Relaxed structures: BaSrZnP2

Films of BaSrZnP2 were cut with (010) or (110) faces. Each has the bulk's composition, and bare surfaces. Indices refer to the conventional cell of the ordered crystal (Cmc21). The in-plane lattice was held at the bulk's, and all atoms relaxed.

BaSrZnP2 (Cmc21), relaxed in HSE06 (VASP):
{"group": "Cmc2_1", "cell": {"a": 4.298, "b": 16.708, "c": 7.505}, "sites": [["Ba", "4a", 0, 0.2054, 0.997], ["P", "4a", 0, 0.159, 0.3982], ["P", "4a", 0, 0.4435, 0.4695], ["Sr", "4a", 0, 0.0318, 0.6735], ["Zn", "4a", 0, 0.4109, 0.8266]]}

The (010) surface of BaSrZnP2 (Cmc21), 8.3 Å film, relaxed in HSE06 (VASP):
10
Lattice="7.5071 0 0 0 4.2979 0 0 0 19.823" pbc="T T F"
Ba 0.019 2.149 6.54
P 3.054 2.149 7.209
Zn 2.307 0 7.929
P 7.307 0 8.652
Sr 5.065 2.149 9.47
Sr 1.311 2.149 10.353
P 3.553 0 11.171
Zn 6.061 0 11.894
P 6.808 2.149 12.614
Ba 3.773 2.149 13.283

The (010) surface of BaSrZnP2 (Cmc21), 8.3 Å film, relaxed in PBEsol (VASP):
10
Lattice="7.4054 0 0 0 4.2478 0 0 0 19.823" pbc="T T F"
Ba 0.027 2.124 6.598
P 3.001 2.124 7.249
Zn 2.294 0 8.045
P 7.194 0 8.719
Sr 4.995 2.124 9.452
Sr 1.292 2.124 10.371
P 3.492 0 11.104
Zn 5.997 0 11.778
P 6.704 2.124 12.574
Ba 3.73 2.124 13.225

The (010) surface of BaSrZnP2 (Cmc21), 8.3 Å film, relaxed in r2SCAN (VASP):
10
Lattice="7.5125 0 0 0 4.2951 0 0 0 19.823" pbc="T T F"
Ba 0 2.148 6.503
P 3.06 2.148 7.226
Zn 2.283 0 7.896
P 7.33 0 8.629
Sr 5.092 2.148 9.483
Sr 1.336 2.148 10.34
P 3.574 0 11.194
Zn 6.039 0 11.927
P 6.816 2.148 12.597
Ba 3.756 2.148 13.32

The (110) surface of BaSrZnP2 (Cmc21), 8.2 Å film, relaxed in HSE06 (VASP):
20
Lattice="7.5071 0 0 0 8.625 0 0 0 20.9748" pbc="T T F"
Sr 1.152 0.229 6.313
P 6.818 6.732 6.629
Ba 3.929 5.922 6.994
Zn 5.891 8.605 7.731
P 3.5 0.16 8.17
P 7.366 1.859 8.318
Zn 2.307 2.242 8.436
Ba 0.099 4.901 9.091
P 3.192 4.139 9.368
Sr 5.004 1.93 10.298
Sr 1.251 0.217 10.677
P 6.946 6.633 11.607
Ba 3.853 5.871 11.884
Zn 6.06 8.53 12.539
P 3.612 0.288 12.657
P 7.253 1.987 12.805
Zn 2.138 2.167 13.244
Ba 0.176 4.85 13.981
P 3.065 4.04 14.346
Sr 4.905 1.918 14.662

The (110) surface of BaSrZnP2 (Cmc21), 8.2 Å film, relaxed in PBEsol (VASP):
20
Lattice="7.4054 0 0 0 8.509 0 0 0 20.9748" pbc="T T F"
Sr 1.151 0.206 6.346
P 6.736 6.599 6.689
Ba 3.857 5.81 7.035
Zn 5.831 8.438 7.808
P 3.459 0.115 8.235
P 7.254 1.824 8.318
Zn 2.269 2.182 8.454
Ba 0.091 4.807 9.135
P 3.137 4.058 9.398
Sr 4.941 1.891 10.308
Sr 1.239 0.227 10.667
P 6.84 6.569 11.577
Ba 3.794 5.82 11.84
Zn 5.971 8.445 12.521
P 3.552 0.294 12.657
P 7.162 2.003 12.74
Zn 2.128 2.189 13.167
Ba 0.154 4.818 13.94
P 3.033 4.028 14.286
Sr 4.854 1.912 14.629

The (110) surface of BaSrZnP2 (Cmc21), 8.2 Å film, relaxed in r2SCAN (VASP):
20
Lattice="7.5125 0 0 0 8.6283 0 0 0 20.9748" pbc="T T F"
Sr 1.157 0.227 6.305
P 6.823 6.729 6.658
Ba 3.916 5.905 6.988
Zn 5.908 8.585 7.76
P 3.518 0.153 8.175
P 7.374 1.84 8.314
Zn 2.309 2.217 8.438
Ba 0.085 4.881 9.115
P 3.182 4.106 9.366
Sr 5.014 1.917 10.299
Sr 1.257 0.231 10.676
P 6.938 6.67 11.609
Ba 3.841 5.895 11.86
Zn 6.065 8.559 12.537
P 3.618 0.308 12.66
P 7.274 1.995 12.8
Zn 2.152 2.192 13.215
Ba 0.16 4.871 13.987
P 3.067 4.047 14.317
Sr 4.914 1.921 14.669
